Relaxed point defects in GaAl3P4 (P63mc)

Each is one defect in a periodic cell, named by the atoms that it adds and removes. Nearby atoms may have rearranged, and its site needn't be the most stable one. Unless it was free, the lattice is the bulk crystal's, which may come from another functional.

One P vacancy (Al18Ga6P23, charge +3), relaxed in r2SCAN:
47
Lattice="3.8621 -6.6893 6.35 -7.7241 0 6.35 -3.8621 -6.6893 -6.35" pbc="T T T"
Al -1.944 -7.802 -3.125
P -5.797 -7.879 -0.808
P -1.924 -7.823 -0.775
P -3.812 -4.434 -0.793
Al -5.793 -5.587 -0.704
Al -3.843 -8.95 -0.025
Ga -0.023 -8.952 0.037
Al -1.932 -5.615 0.005
Al -0.006 -2.219 0.027
P -3.819 -8.897 2.348
P -1.933 -12.245 2.422
P -7.764 -8.909 2.369
P 0.007 -8.895 2.396
P -9.671 -5.59 2.359
P -1.887 -5.595 2.367
P -3.887 -2.186 2.352
P 0.009 -2.23 2.392
Al -1.921 -1.123 3.149
Ga -3.898 -11.14 3.16
Al 0.006 -11.107 3.166
Al -1.909 -7.801 3.223
Al 1.915 -7.754 3.182
Ga 0.047 -4.449 3.195
Al -5.787 -1.084 3.23
Al -5.79 -8.299 3.338
Ga -8.15 -4.189 3.341
Al -3.413 -4.198 3.336
P -7.737 -11.156 5.559
P -3.914 -11.129 5.554
P -5.799 -7.839 5.586
P -1.929 -7.806 5.574
P 1.939 -7.804 5.557
P -7.737 -4.459 5.584
P -3.844 -4.463 5.576
P 0.008 -4.484 5.564
P -5.798 -1.129 5.58
Al -5.819 -12.279 6.33
Ga 0.005 -8.894 6.331
Al -5.793 -5.588 6.296
Al -3.835 -8.919 6.357
Al -1.905 -5.589 6.376
Al 1.931 -5.585 6.364
Ga -3.89 -2.229 6.359
P -3.842 -8.86 8.721
P -5.793 -5.559 8.671
P -1.952 -5.567 8.74
Al -3.892 -4.468 9.535

One P vacancy (Al18Ga6P23, charge -3), loosely relaxed in r2SCAN:
47
Lattice="3.8621 -6.6893 6.35 -7.7241 0 6.35 -3.8621 -6.6893 -6.35" pbc="T T T"
Al -3.9 -4.49 -3.163
P -5.808 -7.883 -0.905
P -1.934 -7.806 -0.807
P -3.931 -4.553 -0.772
Al -3.872 -8.917 0.008
Al -9.656 -5.575 0.005
Al -1.941 -5.571 0.03
Ga -3.911 -2.322 0.019
Al 0.003 -2.27 0.01
Ga -7.714 -8.919 0.055
Al -5.831 -5.778 0.228
P -1.993 -12.265 2.365
P 0.004 -8.914 2.396
P -3.964 -8.757 2.367
P -7.575 -8.691 2.411
P -9.709 -5.558 2.375
P -1.896 -5.554 2.411
P -3.93 -2.411 2.398
P 0.023 -2.227 2.378
Al -5.714 -6.786 2.76
Al -9.626 -7.774 3.146
Al -1.956 -7.794 3.144
Ga -7.47 -4.789 3.142
Al -1.995 -1.198 3.11
Al -7.658 -10.993 3.155
Ga -3.887 -11.029 3.186
Al -4.018 -4.778 3.232
Ga 0.032 -4.467 3.187
Al -5.807 -1.16 3.155
P -5.776 -7.732 5.441
P -7.718 -11.123 5.544
P -5.802 -1.129 5.541
P -3.828 -11.19 5.581
P -1.946 -7.825 5.552
P 1.911 -7.848 5.579
P -7.74 -4.48 5.612
P -3.87 -4.459 5.621
P 0 -4.476 5.573
Ga -7.667 -8.86 6.334
Al -3.918 -8.926 6.337
Al 1.936 -5.583 6.341
Al -5.8 -5.591 6.416
Al -1.944 -5.587 6.37
P -3.838 -9.046 8.732
P -1.923 -5.568 8.749
P -5.704 -5.559 8.796
Al -5.736 -7.858 9.536

One P vacancy (Al18Ga6P23, charge +1), loosely relaxed in r2SCAN:
47
Lattice="3.8621 -6.6893 6.35 -7.7241 0 6.35 -3.8621 -6.6893 -6.35" pbc="T T T"
Al -5.781 -7.774 -3.165
Al -1.939 -7.784 -3.17
P -5.797 -7.811 -0.793
P -1.959 -7.796 -0.773
P -3.864 -4.431 -0.808
Al -3.885 -8.933 0.013
Al -9.642 -5.596 0.01
Al -5.792 -5.581 -0.016
Al -1.918 -5.55 -0.026
Ga -3.859 -2.235 0.055
P -1.926 -12.218 2.356
P -7.738 -8.903 2.387
P -3.833 -8.929 2.39
P -5.777 -5.57 2.369
P -1.899 -5.588 2.353
P -9.67 -5.519 2.385
P -3.844 -2.221 2.409
P -0.005 -2.207 2.366
Ga -3.881 -11.162 3.176
Al -0.013 -11.074 3.163
Al -5.793 -7.797 3.178
Al -1.883 -7.827 3.164
Al 1.926 -7.802 3.173
Ga -7.705 -4.45 3.17
Al -3.845 -4.476 3.184
Ga -0.019 -4.424 3.18
P -3.865 -11.176 5.549
P -1.899 -7.824 5.537
P 1.913 -7.821 5.538
P -7.713 -4.457 5.54
P -0.014 -4.457 5.55
P -7.724 -11.18 5.576
P -5.779 -7.797 5.581
P -3.86 -4.467 5.555
P -5.796 -1.125 5.551
Ga -7.729 -8.931 6.242
Al -3.843 -8.952 6.317
Al -1.933 -5.582 6.334
Al 1.899 -5.582 6.33
Al -7.722 -2.239 6.336
Al -5.796 -5.556 6.352
Ga -3.868 -2.238 6.354
P -3.883 -8.92 8.693
P -5.835 -5.573 8.729
P -1.948 -5.581 8.718
Al -1.941 -7.8 9.531
Al -3.875 -4.458 9.523

One P vacancy (Al18Ga6P23, charge -1), relaxed in r2SCAN:
47
Lattice="3.8621 -6.6893 6.35 -7.7241 0 6.35 -3.8621 -6.6893 -6.35" pbc="T T T"
Al -3.931 -4.493 -3.098
P -1.938 -7.816 -0.817
P -5.815 -7.709 -0.701
P -3.98 -4.514 -0.671
Al -1.903 -5.568 -0.06
Ga -7.712 -8.913 0.048
Al -3.875 -8.89 0.019
Ga -3.874 -2.267 0.066
Al -6.034 -5.482 0.317
P -1.841 -5.587 2.333
P -1.987 -12.294 2.395
P 0.054 -8.953 2.395
P -3.808 -8.899 2.386
P -7.55 -8.733 2.423
P -9.742 -5.578 2.369
P 0.002 -2.239 2.361
P -3.905 -2.425 2.453
Ga -7.552 -4.611 2.708
Al -9.623 -7.803 3.141
Al -1.854 -7.808 3.145
Ga -3.887 -11.126 3.179
Al -7.665 -11.036 3.162
Al -5.493 -7.378 3.164
Al -3.954 -4.865 3.189
Ga 0.025 -4.447 3.198
Al -5.781 -1.158 3.172
Al -1.979 -1.172 3.221
P -7.687 -4.501 5.353
P -7.772 -11.138 5.537
P -3.958 -11.105 5.547
P -1.91 -7.805 5.538
P -5.808 -7.742 5.536
P 1.916 -7.825 5.57
P -3.864 -4.462 5.574
P -0.027 -4.442 5.576
P -5.798 -1.129 5.556
Al -5.873 -12.269 6.347
Ga -7.718 -8.915 6.345
Al -3.888 -8.86 6.317
Al -7.724 -2.299 6.291
Al -1.946 -5.585 6.359
Al 1.897 -5.579 6.36
Al -5.815 -5.541 6.374
P -3.858 -8.897 8.683
P -1.929 -5.583 8.736
P -5.734 -5.52 8.752
Al -5.76 -7.793 9.532

One P vacancy (Al18Ga6P23, charge +2, atomic moments summing to 0.3 μB), loosely relaxed in r2SCAN:
47
Lattice="3.8621 -6.6893 6.35 -7.7241 0 6.35 -3.8621 -6.6893 -6.35" pbc="T T T"
Al -1.938 -7.813 -3.153
P -5.797 -7.872 -0.798
P -1.926 -7.827 -0.792
P -3.82 -4.441 -0.791
Al -5.792 -5.59 -0.512
Al -3.84 -8.944 -0.003
Ga -0.008 -8.94 0.02
Al -9.676 -5.593 -0.01
Al -1.924 -5.618 0
Al -0.002 -2.229 0.018
P -1.941 -12.257 2.402
P -7.725 -8.885 2.376
P -3.842 -8.887 2.369
P 0.018 -8.903 2.388
P -9.661 -5.592 2.366
P -1.909 -5.584 2.365
P -3.893 -2.226 2.368
P 0.002 -2.235 2.386
Al -7.722 -11.129 3.194
Ga -3.888 -11.131 3.166
Al 0.003 -11.12 3.164
Al -5.781 -7.94 3.245
Al -1.907 -7.801 3.189
Al 1.932 -7.784 3.194
Ga 0.026 -4.449 3.201
Al -1.936 -1.137 3.158
Al -3.678 -4.367 3.255
Ga -7.969 -4.311 3.297
P -7.728 -11.153 5.565
P -3.904 -11.131 5.559
P -5.797 -7.81 5.575
P -1.924 -7.805 5.552
P 1.937 -7.813 5.568
P -7.716 -4.472 5.594
P -3.859 -4.466 5.572
P 0.003 -4.476 5.57
P -5.801 -1.126 5.56
Al -3.841 -8.907 6.341
Ga -0.004 -8.899 6.348
Al -5.782 -5.587 6.361
Al -1.916 -5.587 6.36
Al 1.93 -5.583 6.358
Ga -3.895 -2.234 6.361
P -3.838 -8.893 8.714
P -5.774 -5.557 8.727
P -1.943 -5.563 8.73
Al -1.928 -7.779 9.549

One P vacancy (Al18Ga6P23, charge -2, atomic moments summing to 0.4 μB), relaxed in r2SCAN:
47
Lattice="3.8621 -6.6893 6.35 -7.7241 0 6.35 -3.8621 -6.6893 -6.35" pbc="T T T"
Al -3.916 -4.486 -3.154
P -5.806 -7.815 -0.814
P -1.939 -7.807 -0.814
P -3.924 -4.515 -0.75
Ga -7.722 -8.917 0.045
Al -3.867 -8.906 0.026
Al -1.918 -5.569 -0.002
Ga -3.891 -2.282 0.034
Al -5.866 -5.64 0.201
P -2 -12.273 2.377
P 0.029 -8.925 2.385
P -3.922 -8.797 2.393
P -7.58 -8.705 2.41
P -9.743 -5.572 2.363
P -1.862 -5.57 2.379
P -3.925 -2.419 2.416
P 0.004 -2.234 2.377
Al -5.646 -7.036 3.019
Ga -7.499 -4.795 2.989
Al -9.644 -7.782 3.141
Al -1.913 -7.801 3.141
Ga -3.894 -11.066 3.18
Al -7.657 -11.011 3.158
Al -3.979 -4.824 3.189
Ga 0.035 -4.459 3.194
Al -5.811 -1.172 3.157
Al -1.997 -1.187 3.16
P -7.738 -11.122 5.54
P -1.932 -7.814 5.541
P -5.786 -7.719 5.479
P -7.721 -4.485 5.527
P -5.807 -1.126 5.544
P -3.872 -11.154 5.575
P 1.92 -7.832 5.574
P -3.865 -4.459 5.585
P -0.012 -4.456 5.577
Al -5.827 -12.266 6.349
Ga -7.693 -8.875 6.329
Al -3.901 -8.896 6.331
Al 1.919 -5.576 6.348
Al -7.726 -2.281 6.34
Al -5.802 -5.553 6.408
Al -1.945 -5.584 6.363
P -3.848 -9.027 8.711
P -1.928 -5.579 8.744
P -5.708 -5.546 8.782
Al -5.732 -7.844 9.533

One Ga vacancy (Al18Ga5P24, charge -3), loosely relaxed in r2SCAN:
47
Lattice="3.8621 -6.6893 6.35 -7.7241 0 6.35 -3.8621 -6.6893 -6.35" pbc="T T T"
Al -5.781 -7.78 -3.176
Al -1.933 -7.776 -3.09
P -1.834 -7.871 -0.769
P -5.792 -7.825 -0.798
P -3.861 -4.475 -0.785
Al -1.845 -12.248 -0.044
Ga -7.72 -8.937 0.029
Al -3.783 -8.88 -0.041
Al -1.941 -5.677 -0.044
Al -5.802 -5.582 -0.013
Ga -3.864 -2.248 0.008
P 0.001 -8.895 2.304
P -1.909 -12.245 2.368
P -7.721 -8.903 2.39
P -3.849 -8.891 2.364
P -9.67 -5.564 2.364
P -5.793 -5.566 2.37
P -1.933 -5.577 2.367
P -3.857 -2.218 2.399
P 0.01 -2.218 2.373
Al -7.733 -11.149 3.241
Ga -3.848 -11.123 3.168
Al 0.009 -11.043 3.168
Al -1.857 -7.838 3.176
Al 1.854 -7.829 3.177
Al -3.854 -4.459 3.175
Ga 0.006 -4.461 3.171
Ga -7.739 -4.443 3.171
Al -5.772 -7.797 3.254
P -5.785 -1.138 5.549
P -3.874 -11.156 5.557
P -7.717 -11.088 5.558
P -5.885 -7.872 5.575
P -1.932 -7.821 5.57
P 1.93 -7.82 5.571
P -7.72 -4.486 5.56
P -3.858 -4.469 5.552
P 0.016 -4.47 5.56
Al -5.871 -12.252 6.307
Al -3.936 -8.877 6.308
Al -5.78 -5.68 6.309
Al -1.919 -5.583 6.34
Al -7.724 -2.254 6.34
P -3.875 -8.897 8.718
P -5.783 -5.576 8.712
P -1.929 -5.56 8.72
Al -1.944 -7.796 9.523

One Ga vacancy (Al18Ga5P24, charge -2, atomic moments summing to 0.5 μB), loosely relaxed in r2SCAN:
47
Lattice="3.8621 -6.6893 6.35 -7.7241 0 6.35 -3.8621 -6.6893 -6.35" pbc="T T T"
Al -5.784 -7.789 -3.176
Al -1.941 -7.791 -3.114
P -1.842 -7.92 -0.79
P -5.799 -7.814 -0.804
P -3.822 -4.484 -0.767
Al -1.929 -12.228 0.009
Ga -7.737 -8.914 0.007
Al -3.814 -8.882 -0.033
Al -1.906 -5.7 -0.024
Al -5.78 -5.579 -0.004
Ga -3.845 -2.234 0.019
P 0.006 -8.916 2.284
P -1.909 -12.243 2.394
P -7.716 -8.872 2.365
P -3.851 -8.897 2.363
P -9.668 -5.557 2.393
P -5.789 -5.565 2.374
P -1.929 -5.594 2.373
P -3.86 -2.219 2.401
P 0.004 -2.226 2.371
Al -7.741 -11.111 3.147
Ga -3.85 -11.117 3.174
Al 0.01 -11.044 3.196
Al -1.856 -7.856 3.172
Al -5.761 -7.793 3.249
Al 1.862 -7.844 3.165
Al -3.851 -4.465 3.172
Ga -0.004 -4.464 3.168
Ga -7.726 -4.445 3.18
P -7.736 -11.144 5.507
P -5.811 -1.093 5.547
P -3.842 -11.139 5.56
P -5.886 -7.906 5.572
P -1.918 -7.818 5.566
P 1.949 -7.795 5.561
P -7.718 -4.488 5.564
P -3.885 -4.47 5.55
P -0.016 -4.457 5.556
Al -3.912 -8.869 6.314
Al -5.796 -5.691 6.315
Al -1.94 -5.58 6.339
Al -7.723 -2.248 6.346
Al -5.8 -12.21 6.362
P -3.868 -8.906 8.72
P -5.795 -5.585 8.718
P -1.927 -5.556 8.725
Al -1.946 -7.793 9.52

One Al vacancy (Al17Ga6P24, charge -3), loosely relaxed in r2SCAN:
47
Lattice="3.8621 -6.6893 6.35 -7.7241 0 6.35 -3.8621 -6.6893 -6.35" pbc="T T T"
Al -5.8 -7.798 -3.109
Al -3.844 -4.452 -3.095
P -1.945 -7.807 -0.804
P -5.784 -7.72 -0.785
P -3.971 -4.535 -0.768
Al -1.928 -12.276 0.021
Ga -7.637 -8.895 -0.034
Al -3.941 -8.904 -0.041
Ga -0.012 -8.925 0
Al -2.009 -5.53 -0.042
Ga -3.852 -2.342 -0.026
P -5.793 -5.546 2.294
P -1.927 -12.245 2.38
P -7.707 -8.894 2.381
P -3.877 -8.901 2.366
P 0.002 -8.906 2.388
P -1.95 -5.553 2.367
P -9.647 -5.542 2.364
P -3.855 -2.225 2.381
P 0.008 -2.21 2.374
Al -7.715 -11.12 3.172
Al -9.641 -7.773 3.161
Al -1.946 -7.789 3.163
Al -5.787 -7.696 3.169
Ga -7.651 -4.492 3.192
Al -3.937 -4.479 3.178
Ga -0.02 -4.446 3.18
Ga -3.866 -11.112 3.28
P -1.933 -7.831 5.548
P -5.781 -1.117 5.548
P -7.724 -11.165 5.551
P -3.742 -11.228 5.604
P -5.792 -7.82 5.568
P 1.938 -7.809 5.554
P -7.727 -4.474 5.589
P -3.861 -4.474 5.569
P 0.004 -4.48 5.561
Al -5.712 -12.217 6.312
Al -3.872 -9.027 6.313
Al -5.792 -5.589 6.348
Al -1.933 -5.602 6.343
Al -7.711 -2.234 6.342
P -3.863 -8.92 8.72
P -5.791 -5.559 8.735
P -1.926 -5.559 8.724
Al -5.781 -7.799 9.527
Al -1.929 -7.8 9.513

One Al vacancy (Al17Ga6P24, charge -2, atomic moments summing to 0.5 μB), loosely relaxed in r2SCAN:
47
Lattice="3.8621 -6.6893 6.35 -7.7241 0 6.35 -3.8621 -6.6893 -6.35" pbc="T T T"
Al -5.816 -7.759 -3.201
Al -3.834 -4.449 -3.101
P -5.808 -7.778 -0.835
P -1.916 -7.788 -0.801
P -3.961 -4.569 -0.774
Al -1.941 -12.254 -0.003
Ga -7.717 -8.875 0.014
Al -3.873 -8.86 0.015
Al -1.979 -5.521 -0.035
Ga -3.868 -2.351 -0.026
Al -0.008 -2.23 -0.005
P -5.789 -5.563 2.278
P -1.925 -12.212 2.356
P -7.705 -8.889 2.402
P -3.873 -8.898 2.394
P -0.001 -8.907 2.389
P -1.941 -5.557 2.372
P -9.648 -5.55 2.366
P -3.866 -2.236 2.377
P 0 -2.209 2.382
Al -7.718 -11.126 3.172
Al -9.646 -7.773 3.165
Al -1.934 -7.787 3.175
Al -5.782 -7.699 3.194
Ga -7.652 -4.506 3.188
Al -3.93 -4.492 3.168
Ga -0.02 -4.446 3.179
Ga -3.876 -11.129 3.258
P -7.724 -11.152 5.546
P -5.812 -1.108 5.545
P -3.744 -11.283 5.582
P -5.753 -7.833 5.583
P -1.93 -7.829 5.556
P 1.911 -7.811 5.551
P -7.709 -4.47 5.583
P -3.848 -4.447 5.562
P -0.017 -4.433 5.559
Al -5.738 -12.221 6.322
Al -3.836 -9.052 6.33
Al -1.932 -5.588 6.35
Ga -7.718 -8.92 6.358
Al -5.777 -5.581 6.362
P -3.86 -8.935 8.724
P -5.793 -5.563 8.743
P -1.933 -5.565 8.723
Al -5.784 -7.809 9.524
Al -1.936 -7.805 9.509

One interstitial P atom (Al18Ga6P25, charge +1), loosely relaxed in r2SCAN:
49
Lattice="3.8621 -6.6893 6.35 -7.7241 0 6.35 -3.8621 -6.6893 -6.35" pbc="T T T"
Al -2.003 -7.768 -3.157
P -5.773 -7.973 -0.869
P -3.772 -4.356 -0.864
P -1.974 -7.798 -0.784
Al -5.479 -5.763 -0.263
Al -3.842 -8.995 0.046
Ga -7.757 -8.91 0.036
Ga -0.031 -8.894 -0.005
Al -1.903 -5.557 -0.021
P -7.239 -5.677 1.522
P -5.148 -5.91 2.079
P 0 -2.253 2.332
P -1.991 -12.329 2.415
P -3.806 -9.053 2.447
P -7.757 -8.86 2.405
P -0.047 -8.834 2.362
P -9.968 -5.542 2.409
P -1.89 -5.523 2.359
P -3.924 -2.19 2.371
Al -1.929 -1.194 3.127
Ga -3.876 -11.269 3.222
Al -7.783 -11.097 3.191
Al -0.186 -11.031 3.157
Al -5.727 -7.947 3.16
Al -1.96 -7.748 3.182
Al 1.858 -7.704 3.186
Al -3.763 -4.369 3.197
Ga 0.02 -4.441 3.188
Ga -8.128 -4.249 3.151
P -5.802 -7.822 5.52
P -7.708 -4.472 5.463
P -7.763 -11.125 5.564
P -1.949 -7.767 5.561
P 1.921 -7.804 5.559
P -3.86 -4.452 5.56
P 0.014 -4.501 5.562
P -5.801 -1.108 5.564
P -3.795 -11.183 5.824
Al -5.791 -5.585 6.294
Al -7.729 -2.255 6.313
Al -5.887 -12.28 6.398
Al -3.865 -8.858 6.389
Ga -0.034 -8.864 6.365
Al -1.928 -5.552 6.38
Al 1.921 -5.595 6.376
P -3.939 -8.776 8.742
P -5.814 -5.518 8.679
P -1.991 -5.545 8.777
Al -1.968 -7.771 9.56

One interstitial P atom (Al18Ga6P25, charge +3), loosely relaxed in r2SCAN:
49
Lattice="3.8621 -6.6893 6.35 -7.7241 0 6.35 -3.8621 -6.6893 -6.35" pbc="T T T"
Al -5.77 -7.8 -3.177
Al -1.933 -7.782 -3.171
P -5.777 -7.819 -0.815
P -1.937 -7.806 -0.811
P -3.869 -4.464 -0.807
Ga -7.698 -8.903 -0.009
Al -3.854 -8.918 -0.024
Ga -0.029 -8.919 -0.01
Al -5.772 -5.604 -0.022
Al -1.965 -5.591 -0.014
Ga -3.86 -2.26 -0.001
P -1.914 -12.267 2.346
P -9.692 -5.549 2.343
P 0.033 -2.224 2.341
P -3.886 -8.925 2.355
P -0.035 -8.919 2.352
P -7.722 -8.842 2.358
P -1.944 -5.577 2.364
P -5.765 -5.548 2.357
P -3.818 -2.225 2.358
Ga -3.717 -11.082 3.227
Al -0.012 -11.12 3.186
Al -7.716 -10.995 3.234
Al -5.785 -7.786 3.17
Al -1.944 -7.81 3.167
Al -3.854 -4.426 3.182
Ga -0.162 -4.36 3.238
Al -5.669 -1.15 3.246
Al 1.813 -7.847 3.253
Ga -7.734 -4.698 3.253
P -5.811 -7.827 5.547
P -1.918 -7.835 5.545
P -3.856 -11.206 5.552
P -7.719 -11.15 5.56
P 1.932 -7.816 5.576
P -7.756 -4.471 5.564
P 0.033 -4.462 5.555
P -3.853 -4.436 5.556
P -5.793 -1.129 5.569
Al -3.866 -8.97 6.239
Al -1.904 -5.576 6.248
Al -5.802 -12.276 6.325
Al -5.808 -5.566 6.256
Al 1.948 -5.586 6.327
Al -7.724 -2.242 6.32
P -3.867 -6.709 7.91
P -3.86 -8.808 8.691
P -5.717 -5.594 8.691
P -1.988 -5.586 8.679

One interstitial P atom (Al18Ga6P25, charge -1), loosely relaxed in r2SCAN:
49
Lattice="3.8621 -6.6893 6.35 -7.7241 0 6.35 -3.8621 -6.6893 -6.35" pbc="T T T"
Al -2.034 -7.788 -3.153
P -5.818 -7.861 -0.76
P -1.964 -7.851 -0.778
P -3.88 -4.496 -0.791
Al -3.888 -8.998 0.043
Ga -0.002 -8.959 -0.004
Al -9.67 -5.619 -0.026
Al -5.798 -5.63 0.038
Al -1.96 -5.622 0.023
Ga -3.874 -2.256 -0.005
Al -0.029 -2.295 0.013
P -5.632 -11.158 2.131
P -1.906 -12.27 2.37
P 0.013 -8.9 2.374
P -7.835 -8.844 2.445
P -3.784 -8.808 2.407
P -9.742 -5.612 2.359
P -5.824 -5.62 2.408
P -1.984 -5.532 2.386
P -3.863 -2.261 2.378
P -0.067 -2.233 2.388
Al -0.016 -11.121 3.178
Al -5.807 -7.852 3.203
Al -1.868 -7.741 3.173
Ga -7.807 -4.614 3.211
Al -3.916 -4.47 3.193
Ga -0.086 -4.44 3.186
Al -1.969 -1.115 3.208
Ga -3.681 -11.039 3.263
Al -5.849 -1.416 3.26
P -7.726 -11.189 5.529
P -1.915 -7.836 5.524
P 1.934 -7.842 5.545
P -0.026 -4.513 5.54
P -3.845 -11.192 5.597
P -5.774 -7.851 5.584
P -7.749 -4.54 5.581
P -3.9 -4.478 5.552
P -5.812 -1.183 5.597
Al 1.916 -5.6 6.324
Al -3.827 -8.95 6.395
Al -5.793 -5.62 6.401
Al -1.985 -5.603 6.386
Ga -3.888 -2.28 6.435
P -2.912 -6.395 8.475
P -3.938 -9.132 8.764
P -5.919 -5.521 8.761
Al -5.761 -7.777 9.506
Al -3.921 -4.447 9.508

One interstitial P atom (Al18Ga6P25, charge -3), relaxed in r2SCAN:
49
Lattice="3.8621 -6.6893 6.35 -7.7241 0 6.35 -3.8621 -6.6893 -6.35" pbc="T T T"
Al -5.864 -7.691 -3.229
P -5.807 -7.767 -0.838
P -1.945 -7.818 -0.833
P -3.834 -4.453 -0.831
Al -3.878 -8.908 0.003
Al -1.915 -5.576 0.007
Al -5.793 -5.548 -0.002
P -1.847 -12.158 2.333
P -7.729 -8.976 2.335
P 0.091 -8.851 2.33
P -9.648 -5.661 2.333
P -3.935 -2.139 2.328
P -0.105 -2.13 2.33
P -3.753 -8.798 2.367
P -5.77 -5.671 2.365
P -2.03 -5.488 2.373
Al 0.095 -11.097 3.126
Al -9.682 -7.863 3.125
Al -5.776 -7.874 3.154
Al -1.832 -7.706 3.154
Al -3.953 -4.381 3.154
Ga -3.627 -10.955 3.266
Ga -7.713 -4.728 3.275
Ga -0.24 -4.277 3.269
P -7.723 -11.175 5.462
P -5.799 -7.838 5.511
P -1.888 -7.776 5.506
P 1.959 -7.774 5.459
P -3.898 -4.411 5.506
P -5.837 -1.083 5.456
P -3.801 -11.036 5.625
P -7.667 -4.56 5.632
P -0.117 -4.437 5.625
Al -5.76 -12.244 6.282
Ga -7.716 -8.954 6.291
Ga 0.033 -8.878 6.288
Al 1.9 -5.533 6.28
Al -7.741 -2.256 6.282
Ga -3.912 -2.198 6.296
Al -5.692 -5.649 6.547
Al -2.058 -5.598 6.541
Al -3.832 -8.783 6.55
P -3.866 -6.679 7.943
P -3.852 -9.291 8.876
P -6.124 -5.342 8.871
P -1.598 -5.336 8.865
Al -5.61 -7.679 9.356
Al -2.107 -7.671 9.358
Al -3.863 -4.632 9.358

One interstitial P atom (Al18Ga6P25, charge +2, atomic moments summing to 0.5 μB), loosely relaxed in r2SCAN:
49
Lattice="3.8621 -6.6893 6.35 -7.7241 0 6.35 -3.8621 -6.6893 -6.35" pbc="T T T"
Al -5.777 -7.789 -3.189
Al -1.938 -7.787 -3.181
P -5.787 -7.815 -0.822
P -1.94 -7.812 -0.817
P -3.86 -4.466 -0.814
Ga -7.706 -8.916 -0.01
Al -3.864 -8.927 -0.031
Ga -0.018 -8.918 -0.021
Al -5.779 -5.595 -0.029
Al -1.949 -5.59 -0.016
Ga -3.869 -2.254 -0.014
P -1.904 -12.248 2.346
P -3.876 -8.918 2.347
P -0.028 -8.91 2.347
P -9.682 -5.563 2.344
P 0.019 -2.222 2.342
P -7.723 -8.854 2.357
P -5.766 -5.562 2.351
P -1.952 -5.557 2.359
P -3.83 -2.218 2.352
Ga -3.736 -11.092 3.205
Al 0.002 -11.117 3.174
Al -7.72 -11.022 3.222
Al -5.785 -7.791 3.16
Al -1.941 -7.794 3.153
Al 1.83 -7.832 3.242
Ga -7.727 -4.652 3.228
Al -3.862 -4.425 3.176
Ga -0.12 -4.389 3.208
Al -5.691 -1.137 3.236
P -3.854 -11.181 5.544
P -5.808 -7.829 5.528
P -1.918 -7.827 5.524
P 0.011 -4.47 5.546
P -3.861 -4.446 5.544
P -7.72 -11.151 5.557
P 1.931 -7.818 5.572
P -7.735 -4.482 5.56
P -5.792 -1.126 5.565
Al -5.792 -12.27 6.322
Al -3.862 -8.941 6.265
Al -5.789 -5.59 6.292
Al -1.927 -5.586 6.28
Al 1.937 -5.579 6.325
Al -7.722 -2.25 6.321
P -3.862 -6.732 8.093
P -3.859 -8.911 8.711
P -5.792 -5.551 8.718
P -1.922 -5.547 8.703

One interstitial P atom (Al18Ga6P25, charge -2, atomic moments summing to 0.5 μB), loosely relaxed in r2SCAN:
49
Lattice="3.8621 -6.6893 6.35 -7.7241 0 6.35 -3.8621 -6.6893 -6.35" pbc="T T T"
Al -1.961 -7.865 -3.218
Al -5.838 -7.721 -3.224
P -5.795 -7.767 -0.837
P -1.945 -7.812 -0.831
P -3.843 -4.439 -0.826
Al -3.873 -8.912 -0.005
Al -1.93 -5.574 -0.003
Al -5.792 -5.546 -0.004
P -1.817 -12.187 2.331
P -7.726 -8.956 2.341
P 0.07 -8.852 2.348
P -9.661 -5.66 2.334
P -0.084 -2.183 2.331
P -3.924 -2.144 2.343
P -3.778 -8.86 2.368
P -5.769 -5.664 2.366
P -2.054 -5.515 2.364
Al 0.094 -11.094 3.139
Al -5.767 -7.87 3.161
Al -1.871 -7.733 3.162
Ga -7.721 -4.706 3.24
Al -3.953 -4.381 3.153
Ga -0.243 -4.348 3.228
Ga -3.618 -11.032 3.25
P -7.718 -11.151 5.473
P -5.795 -7.81 5.525
P -1.906 -7.76 5.525
P 1.949 -7.776 5.488
P -3.887 -4.396 5.506
P -5.826 -1.079 5.485
P -3.811 -11.043 5.607
P -7.697 -4.533 5.603
P -0.073 -4.439 5.582
Al -5.765 -12.232 6.291
Ga -7.718 -8.931 6.309
Ga 0.015 -8.876 6.311
Al 1.921 -5.534 6.285
Al -7.738 -2.249 6.287
Ga -3.891 -2.185 6.306
Al -3.842 -8.774 6.522
Al -5.727 -5.594 6.472
Al -2.014 -5.55 6.469
P -3.866 -6.587 8.024
P -3.854 -9.252 8.847
P -6.074 -5.385 8.831
P -1.638 -5.375 8.82
Al -5.642 -7.715 9.422
Al -2.078 -7.704 9.422
Al -3.858 -4.576 9.39

One interstitial P atom (Al18Ga6P25, charge -4, atomic moments summing to 0.3 μB), relaxed in r2SCAN:
49
Lattice="3.8621 -6.6893 6.35 -7.7241 0 6.35 -3.8621 -6.6893 -6.35" pbc="T T T"
Al -1.976 -7.854 -3.216
Al -5.868 -7.685 -3.229
P -5.826 -7.773 -0.84
P -1.948 -7.813 -0.835
P -3.831 -4.462 -0.83
Al -3.884 -8.877 0.002
Al -5.781 -5.562 -0.005
Al -1.927 -5.592 -0.001
P -1.841 -12.163 2.319
P -7.741 -8.98 2.338
P 0.099 -8.86 2.336
P -9.647 -5.664 2.333
P -3.945 -2.139 2.344
P -0.116 -2.126 2.325
P -3.744 -8.778 2.362
P -5.766 -5.688 2.362
P -2.039 -5.489 2.366
Al 0.1 -11.109 3.131
Al -5.772 -7.889 3.158
Al -1.805 -7.699 3.157
Al -3.96 -4.381 3.154
Ga -3.606 -10.94 3.261
Ga -7.711 -4.733 3.279
Ga -0.25 -4.277 3.259
P -7.728 -11.197 5.451
P -5.776 -7.847 5.513
P -1.875 -7.753 5.502
P 1.95 -7.759 5.452
P -3.902 -4.418 5.506
P -5.843 -1.089 5.465
P -3.79 -11.038 5.627
P -7.674 -4.564 5.639
P -0.117 -4.414 5.622
Al -5.759 -12.243 6.279
Ga -7.71 -8.967 6.285
Ga 0.035 -8.875 6.289
Al 1.891 -5.534 6.272
Al -7.755 -2.257 6.275
Ga -3.926 -2.206 6.294
Al -2.051 -5.586 6.541
Al -3.816 -8.777 6.558
Al -5.696 -5.658 6.552
P -3.852 -6.673 7.95
P -3.853 -9.294 8.887
P -6.131 -5.336 8.872
P -1.585 -5.326 8.867
Al -5.613 -7.671 9.361
Al -2.107 -7.67 9.366
Al -3.864 -4.641 9.361
